Relaxed surfaces of TaCoSi (Pnma)

Miller indices refer to the conventional cell with roughly a = 6.2 Å, b = 3.6 Å, c = 6.9 Å. A slab's termination, or an adsorbate's site, needn't be the most stable one. Unless it was free, the lattice is the bulk crystal's, which may come from another functional.

A (210) slab (16 Co, 16 Si and 16 Ta atoms), relaxed in RPBE:
48
Lattice="7.0745 0 0 0 9.6492 0 0 0 23.4682" pbc="T T F"
Si 4.396 0.373 7.387
Si 6.216 5.198 7.387
Ta 5.73 2.662 7.845
Ta 4.882 7.487 7.845
Co 4.022 4.705 8.167
Co 6.589 9.529 8.167
Co 3.141 2.149 8.305
Co 0.397 6.973 8.305
Si 0.895 1.651 8.635
Si 2.642 6.475 8.635
Ta 1.298 4.235 8.709
Ta 2.24 9.06 8.709
Si 4.336 3.225 9.916
Si 6.276 8.049 9.916
Ta 4.806 0.611 10.057
Ta 5.806 5.435 10.057
Co 6.621 2.65 10.424
Co 3.99 7.475 10.424
Co 0.477 0.158 10.617
Co 3.061 4.982 10.617
Ta 2.217 2.142 10.995
Ta 1.32 6.967 10.995
Si 0.819 4.391 11.269
Si 2.718 9.216 11.269
Si 6.256 1.211 12.199
Si 4.356 6.035 12.199
Ta 4.857 3.46 12.473
Ta 5.754 8.284 12.473
Co 4.014 0.619 12.851
Co 6.598 5.444 12.851
Co 0.453 2.952 13.044
Co 3.084 7.776 13.044
Ta 1.269 0.166 13.411
Ta 2.269 4.991 13.411
Si 2.739 2.377 13.552
Si 0.799 7.202 13.552
Ta 5.777 1.366 14.759
Si 6.179 3.951 14.834
Ta 4.835 6.191 14.759
Si 4.432 8.776 14.834
Co 3.934 3.453 15.163
Co 6.678 8.277 15.163
Co 3.052 0.897 15.301
Co 0.485 5.721 15.301
Ta 1.345 2.939 15.624
Ta 2.192 7.764 15.624
Si 0.858 0.404 16.082
Si 2.679 5.229 16.082

A (210) slab with N added as an adsorbate (16 Co, 1 N, 16 Si and 16 Ta atoms), relaxed in RPBE with the first 28 atoms held:
49
Lattice="7.0745 0 0 0 9.6492 0 0 0 23.4682" pbc="T T F"
Si 4.396 0.373 6.137
Si 6.216 5.198 6.137
Ta 5.73 2.662 6.595
Ta 4.882 7.487 6.595
Co 4.022 4.705 6.917
Co 6.589 9.529 6.917
Co 3.141 2.149 7.055
Co 0.397 6.973 7.055
Si 0.895 1.651 7.385
Si 2.642 6.475 7.385
Ta 1.298 4.235 7.459
Ta 2.24 9.06 7.459
Si 4.336 3.225 8.666
Si 6.276 8.049 8.666
Ta 4.806 0.611 8.807
Ta 5.806 5.435 8.807
Co 6.621 2.65 9.174
Co 3.99 7.475 9.174
Co 0.477 0.158 9.367
Co 3.061 4.982 9.367
Ta 2.217 2.142 9.745
Ta 1.32 6.967 9.745
Si 0.819 4.391 10.019
Si 2.718 9.216 10.019
Si 6.256 1.211 10.949
Si 4.356 6.035 10.949
Ta 4.857 3.46 11.223
Ta 5.754 8.284 11.223
Co 4.016 0.627 11.587
Co 6.609 5.46 11.587
Co 0.448 2.931 11.811
Co 3.097 7.78 11.794
Ta 1.284 0.171 12.155
Ta 2.272 4.999 12.161
Si 2.737 2.389 12.315
Si 0.82 7.21 12.285
Si 6.193 4.041 13.466
Ta 4.807 6.226 13.517
Si 4.461 8.821 13.577
Ta 5.805 1.435 13.654
Co 3.965 3.481 13.896
Co 6.698 8.238 13.884
Co 3.021 0.899 14.043
Co 0.514 5.734 14.048
Ta 1.3 2.948 14.422
Ta 2.261 7.697 14.354
Si 0.944 0.224 14.872
Si 2.698 5.203 14.856
N 7.043 1.677 15.271

A (210) slab with N added as an adsorbate (16 Co, 1 N, 16 Si and 16 Ta atoms), relaxed in RPBE with the first 28 atoms held:
49
Lattice="7.0745 0 0 0 9.6492 0 0 0 23.4682" pbc="T T F"
Si 4.396 0.373 6.137
Si 6.216 5.198 6.137
Ta 5.73 2.662 6.595
Ta 4.882 7.487 6.595
Co 4.022 4.705 6.917
Co 6.589 9.529 6.917
Co 3.141 2.149 7.055
Co 0.397 6.973 7.055
Si 0.895 1.651 7.385
Si 2.642 6.475 7.385
Ta 1.298 4.235 7.459
Ta 2.24 9.06 7.459
Si 4.336 3.225 8.666
Si 6.276 8.049 8.666
Ta 4.806 0.611 8.807
Ta 5.806 5.435 8.807
Co 6.621 2.65 9.174
Co 3.99 7.475 9.174
Co 0.477 0.158 9.367
Co 3.061 4.982 9.367
Ta 2.217 2.142 9.745
Ta 1.32 6.967 9.745
Si 0.819 4.391 10.019
Si 2.718 9.216 10.019
Si 6.256 1.211 10.949
Si 4.356 6.035 10.949
Ta 4.857 3.46 11.223
Ta 5.754 8.284 11.223
Co 4.01 0.639 11.617
Co 6.601 5.45 11.599
Co 0.435 2.941 11.799
Co 3.096 7.782 11.784
Ta 1.279 0.156 12.148
Ta 2.263 5.006 12.156
Si 2.716 2.395 12.301
Si 0.808 7.211 12.294
Si 6.194 4.015 13.536
Ta 4.823 6.217 13.517
Si 4.412 8.783 13.539
Ta 5.825 1.398 13.629
Co 6.668 8.296 13.886
Co 3.921 3.43 14.014
Co 0.495 5.758 14.058
Co 3.133 0.991 14.157
Ta 1.295 2.978 14.366
Ta 2.189 7.761 14.376
Si 0.916 0.397 14.835
Si 2.673 5.245 14.837
N 4.471 1.959 14.945

A (112) slab (16 Co, 16 Si and 16 Ta atoms), relaxed in RPBE:
48
Lattice="7.2504 0 0 -3.5229 9.4977 0 0 0 23.2256" pbc="T T F"
Si -0.78 7.178 7.414
Si 2.059 4.735 7.475
Co 0.542 9.052 7.69
Ta 4.063 6.392 7.94
Ta 6.02 1.696 8.085
Co 1.39 2.667 8.124
Co 4.13 3.798 8.179
Si 3.423 1.63 8.357
Ta -0.519 4.686 8.377
Si 2.716 8.604 8.354
Co 1.311 6.696 8.511
Ta -2.039 9.308 8.463
Co -1.12 6.992 9.794
Si 0.165 2.684 9.993
Si 4.751 5.145 10.028
Ta 0.697 9.085 10.11
Ta 2.228 4.347 10.157
Co 6.963 0.454 10.369
Co 2.196 1.612 10.435
Ta 4.845 2.52 10.603
Ta 3.355 7.287 10.651
Si 0.867 6.518 10.847
Co -0.505 4.667 11.038
Si -1.817 8.93 11.035
Si 5.544 0.568 12.191
Co 4.232 4.831 12.187
Si 2.86 2.98 12.379
Ta 0.372 2.211 12.574
Ta -1.117 6.978 12.623
Co 1.532 7.886 12.79
Co -3.235 9.043 12.856
Ta 3.031 0.412 13.115
Ta 1.499 5.151 13.068
Si -1.023 4.353 13.197
Si 3.563 6.814 13.232
Co 4.848 2.506 13.432
Co 2.417 2.802 14.714
Ta 5.766 0.19 14.762
Ta 4.247 4.812 14.849
Si 1.011 0.893 14.872
Si 0.305 7.868 14.868
Co -0.403 5.7 15.047
Co 2.337 6.831 15.101
Ta -2.293 7.802 15.14
Ta -0.335 3.106 15.285
Co 3.185 0.446 15.536
Si 4.508 2.32 15.812
Si 1.669 4.763 15.75

A (112) slab with N added as an adsorbate (16 Co, 1 N, 16 Si and 16 Ta atoms), relaxed in RPBE with the first 27 atoms held:
49
Lattice="7.2504 0 0 -3.5229 9.4977 0 0 0 23.2256" pbc="T T F"
Si 2.059 4.735 6.225
Si -0.78 7.178 6.164
Co 0.542 9.052 6.44
Ta 4.063 6.392 6.69
Ta 6.02 1.696 6.835
Co 1.39 2.667 6.874
Co 4.13 3.798 6.929
Si 3.423 1.63 7.107
Ta -0.519 4.686 7.127
Si 2.716 8.604 7.104
Ta -2.039 9.308 7.213
Co 1.311 6.696 7.261
Co -1.12 6.992 8.544
Si 0.165 2.684 8.743
Si 4.751 5.145 8.778
Ta 2.228 4.347 8.907
Ta 0.697 9.085 8.86
Co 6.963 0.454 9.119
Co 2.196 1.612 9.185
Ta 4.845 2.52 9.353
Ta 3.355 7.287 9.401
Si 0.867 6.518 9.597
Co -0.505 4.667 9.788
Si -1.817 8.93 9.785
Si 5.544 0.568 10.941
Co 4.232 4.831 10.937
Si 2.86 2.98 11.129
Ta 0.363 2.209 11.324
Ta -1.128 6.95 11.341
Co 1.546 7.886 11.496
Co -3.241 9.034 11.573
Ta 3.029 0.413 11.846
Ta 1.497 5.148 11.804
Si -1.034 4.351 11.979
Si 3.568 6.814 12.027
Co 4.848 2.483 12.173
Co 2.386 2.756 13.446
Ta 5.791 0.144 13.489
Si 0.294 7.876 13.512
Si 1.019 0.857 13.595
Ta 4.237 4.776 13.717
Co -0.367 5.697 13.849
Co 2.226 6.791 13.819
Ta -0.329 3.029 14.03
Ta -2.26 7.746 13.988
Co 3.162 0.402 14.288
Si 4.498 2.243 14.535
Si 1.649 4.699 14.483
N -2.027 6.02 14.869
